Relaxed structures: P63mc ZnO(11-20) on P-43m Cu3VS4(100)

2 cells of ZnO(11-20) on 2 of Cu3VS4(100), with [1-10-1] along [011]; the film is strained by +2.7% and −4.6% in the plane and +1.4% along its normal. The learned potential PET-MAD placed the film on the substrate, for up to three pairs of terminations. DFT then relaxed up to 6 Å on each side of the interface, with the rest of the substrate held and the rest of the film rigid, and the same atoms of each slab alone.

The interface (30 Cu, 56 O, 40 S, 10 V and 56 Zn atoms), relaxed in r2SCAN+rVV10:
192
Lattice="5.3421 5.3421 0 -5.3421 5.3421 0 0 0 64" pbc="T T F"
Cu 2.665 2.666 7.697
S -1.421 3.92 8.832
S 1.411 6.751 8.833
S 1.368 1.368 8.859
S -1.375 9.304 8.859
Cu -0.009 2.705 10.125
Cu -2.638 5.33 10.124
Cu 2.629 5.346 10.127
Cu 0.004 7.966 10.127
V 2.668 8.008 10.072
V -2.674 8.008 10.177
S 1.396 3.938 11.421
S -1.406 6.737 11.422
S 3.941 6.736 11.381
S 1.395 9.279 11.382
Cu -2.669 2.671 12.785
Cu 2.669 2.674 12.821
S 1.397 1.397 14.201
S -1.397 3.945 14.201
S 3.945 3.945 14.201
S 1.397 6.739 14.201
V -2.671 2.671 15.476
Cu 0 2.671 15.476
V 2.671 2.671 15.476
Cu -2.671 5.342 15.476
Cu 2.671 5.342 15.476
Cu 0 8.013 15.476
S -1.397 1.397 16.75
S -3.945 3.945 16.75
S 1.397 3.945 16.75
S -1.397 6.739 16.75
Cu -2.671 2.671 18.147
Cu 2.671 2.671 18.147
S 1.397 1.397 19.544
S -1.397 3.945 19.544
S 3.945 3.945 19.544
S 1.397 6.739 19.544
V -2.671 2.671 20.818
Cu 0 2.671 20.818
V 2.671 2.671 20.818
Cu -2.671 5.342 20.818
Cu 2.671 5.342 20.818
Cu 0 8.013 20.818
S -1.397 1.397 22.092
S -3.945 3.945 22.092
S 1.397 3.945 22.092
S -1.397 6.739 22.092
Cu -2.671 2.671 23.489
Cu 2.671 2.671 23.489
S 1.397 1.397 24.886
S -1.397 3.945 24.886
S 3.945 3.945 24.886
S 1.397 6.739 24.886
V -2.671 2.671 26.16
Cu 0 2.671 26.16
V 2.671 2.671 26.16
Cu -2.671 5.342 26.16
Cu 2.671 5.342 26.16
Cu 0 8.013 26.16
S -1.397 1.397 27.434
S -3.945 3.945 27.434
S 1.397 3.945 27.434
S -1.397 6.739 27.434
Cu 2.648 2.649 28.846
Cu -2.641 2.703 28.813
S 3.922 3.922 30.23
S -1.375 3.968 30.223
S 1.4 6.756 30.165
S 1.382 1.397 30.275
V -2.667 2.678 31.451
Cu 0 2.706 31.539
Cu -2.661 5.341 31.521
Cu 2.61 5.326 31.452
Cu -0.017 7.971 31.47
V 2.666 2.668 31.558
S 3.902 6.693 32.739
S 1.377 9.252 32.741
S 1.411 3.952 32.791
S -1.398 6.725 32.782
Cu 2.083 7.382 33.843
O 0.926 1.289 35.038
O -0.999 3.965 35.03
O -0.973 9.29 35.04
Zn 0.755 4.68 35.093
Zn -4.62 4.774 35.142
O 0.918 6.617 35.099
Zn -0.903 7.415 35.083
Zn -0.784 2.094 35.155
Zn 1.757 1.994 36.625
O 1.693 3.973 36.643
Zn -1.822 4.665 36.623
Zn 3.53 4.663 36.617
O -1.749 6.635 36.642
O -3.655 3.969 36.656
O 3.571 6.639 36.656
Zn 1.754 7.358 36.744
O 0.907 1.31 38.283
Zn -0.93 2.003 38.3
O -0.984 3.971 38.286
Zn -4.489 4.685 38.298
Zn 0.855 4.659 38.292
O 0.879 6.63 38.319
Zn -0.953 7.352 38.297
O -0.982 9.319 38.288
Zn 1.719 2.002 39.929
O -3.646 3.975 39.922
O 1.696 3.972 39.924
Zn -1.806 4.672 39.922
Zn 3.533 4.672 39.924
O -1.788 6.642 39.922
O 3.557 6.644 39.92
Zn 1.722 7.348 39.94
O 0.881 1.304 41.558
Zn -0.961 1.998 41.559
O -0.974 3.974 41.559
Zn -4.479 4.669 41.559
Zn 0.863 4.669 41.559
O 0.881 6.646 41.558
Zn -0.961 7.34 41.559
O -0.974 9.316 41.559
Zn 1.71 1.998 43.198
O -3.645 3.974 43.198
O 1.697 3.974 43.198
Zn -1.808 4.669 43.198
Zn 3.534 4.669 43.198
O -1.79 6.646 43.197
O 3.552 6.646 43.197
Zn 1.71 7.34 43.198
O 0.881 1.304 44.837
Zn -0.961 1.998 44.837
O -0.974 3.974 44.837
Zn -4.479 4.669 44.837
Zn 0.863 4.669 44.837
O 0.881 6.646 44.837
Zn -0.961 7.34 44.837
O -0.974 9.316 44.837
Zn 1.71 1.998 46.476
O -3.645 3.974 46.477
O 1.697 3.974 46.477
Zn -1.808 4.669 46.476
Zn 3.534 4.669 46.476
O -1.79 6.646 46.476
O 3.552 6.646 46.476
Zn 1.71 7.34 46.476
O 0.881 1.304 48.115
Zn -0.961 1.998 48.115
O -0.974 3.974 48.116
Zn -4.479 4.669 48.115
Zn 0.863 4.669 48.115
O 0.881 6.646 48.115
Zn -0.961 7.34 48.115
O -0.974 9.316 48.116
Zn 1.71 1.998 49.754
O -3.645 3.974 49.755
O 1.697 3.974 49.755
Zn -1.808 4.669 49.755
Zn 3.534 4.669 49.755
O -1.79 6.646 49.754
O 3.552 6.646 49.754
Zn 1.71 7.34 49.754
O 0.881 1.304 51.393
Zn -0.961 1.998 51.394
O -0.974 3.974 51.394
Zn -4.479 4.669 51.394
Zn 0.863 4.669 51.394
O 0.881 6.646 51.393
Zn -0.961 7.34 51.394
O -0.974 9.316 51.394
Zn 1.731 2.011 53.007
O -3.665 3.984 53.04
O 1.677 3.984 53.04
Zn -1.827 4.682 53.007
Zn 3.515 4.682 53.007
O -1.772 6.655 53.04
O 3.57 6.655 53.04
Zn 1.731 7.353 53.007
O 0.912 1.301 54.659
Zn -0.908 2.006 54.702
O -1.009 3.974 54.661
Zn -4.531 4.675 54.702
Zn 0.811 4.675 54.702
O 0.912 6.644 54.659
Zn -0.908 7.348 54.702
O -1.009 9.316 54.661
Zn 1.945 2.171 56.066
Zn -2.039 4.842 56.07
Zn 3.303 4.842 56.07
Zn 1.945 7.513 56.066
O -3.688 3.984 56.306
O 1.654 3.984 56.306
O -1.749 6.655 56.305
O 3.593 6.655 56.305

The strained slab of P63mc ZnO(11-20) alone (56 O and 56 Zn atoms), relaxed in r2SCAN+rVV10:
112
Lattice="5.3421 5.3421 0 -5.3421 5.3421 0 0 0 34.56" pbc="T T F"
O 0.92 1.311 6.633
O -1.019 3.982 6.634
O 0.92 6.653 6.633
O -1.019 9.324 6.634
Zn -0.727 2.169 6.873
Zn -4.713 4.84 6.87
Zn 0.629 4.84 6.87
Zn -0.727 7.512 6.873
Zn 1.763 2.004 8.236
Zn -1.863 4.675 8.238
Zn 3.48 4.675 8.237
Zn 1.762 7.346 8.236
O -3.683 3.972 8.28
O 1.66 3.973 8.28
O -1.759 6.643 8.281
O 3.583 6.643 8.281
O 0.899 1.312 9.9
Zn -0.939 2.01 9.933
O -0.998 3.983 9.9
Zn -4.502 4.681 9.933
Zn 0.841 4.681 9.933
O 0.899 6.654 9.899
Zn -0.939 7.353 9.933
O -0.998 9.325 9.9
Zn 1.714 2 11.543
O -3.652 3.974 11.549
O 1.69 3.974 11.549
Zn -1.814 4.671 11.544
Zn 3.528 4.671 11.544
O -1.789 6.645 11.549
O 3.553 6.645 11.549
Zn 1.714 7.342 11.543
O 0.879 1.308 13.179
Zn -0.964 2.002 13.179
O -0.977 3.979 13.18
Zn -4.481 4.673 13.18
Zn 0.861 4.673 13.18
O 0.879 6.65 13.179
Zn -0.964 7.345 13.179
O -0.976 9.321 13.18
Zn 1.708 2.002 14.818
O -3.648 3.979 14.819
O 1.695 3.979 14.819
Zn -1.81 4.673 14.819
Zn 3.532 4.673 14.819
O -1.792 6.65 14.818
O 3.55 6.65 14.818
Zn 1.708 7.345 14.818
O 0.879 1.308 16.457
Zn -0.964 2.002 16.457
O -0.977 3.979 16.458
Zn -4.481 4.673 16.458
Zn 0.861 4.673 16.458
O 0.879 6.65 16.457
Zn -0.964 7.345 16.457
O -0.976 9.321 16.458
Zn 1.708 2.002 18.097
O -3.648 3.979 18.097
O 1.695 3.979 18.097
Zn -1.81 4.673 18.097
Zn 3.532 4.673 18.097
O -1.792 6.65 18.096
O 3.55 6.65 18.096
Zn 1.708 7.345 18.097
O 0.879 1.308 19.736
Zn -0.964 2.002 19.736
O -0.977 3.979 19.736
Zn -4.481 4.673 19.736
Zn 0.861 4.673 19.736
O 0.879 6.65 19.736
Zn -0.964 7.345 19.736
O -0.976 9.321 19.736
Zn 1.708 2.002 21.375
O -3.648 3.979 21.376
O 1.695 3.979 21.376
Zn -1.81 4.673 21.375
Zn 3.532 4.673 21.375
O -1.792 6.65 21.375
O 3.55 6.65 21.375
Zn 1.708 7.345 21.375
O 0.879 1.308 23.014
Zn -0.964 2.002 23.014
O -0.977 3.979 23.015
Zn -4.481 4.673 23.014
Zn 0.861 4.673 23.014
O 0.879 6.65 23.014
Zn -0.964 7.345 23.014
O -0.976 9.321 23.015
Zn 1.729 2.016 24.627
Zn -1.829 4.686 24.628
Zn 3.513 4.686 24.628
Zn 1.729 7.358 24.627
O -3.667 3.989 24.661
O 1.675 3.989 24.661
O -1.774 6.66 24.66
O 3.568 6.66 24.66
O 0.91 1.306 26.279
Zn -0.91 2.01 26.323
O -1.011 3.978 26.282
Zn -4.533 4.68 26.323
Zn 0.809 4.68 26.323
O 0.91 6.648 26.279
Zn -0.91 7.353 26.323
O -1.011 9.32 26.282
Zn 1.943 2.175 27.687
Zn -2.042 4.847 27.69
Zn 3.3 4.847 27.69
Zn 1.943 7.517 27.687
O -3.69 3.988 27.927
O 1.652 3.988 27.927
O -1.751 6.659 27.926
O 3.591 6.659 27.926
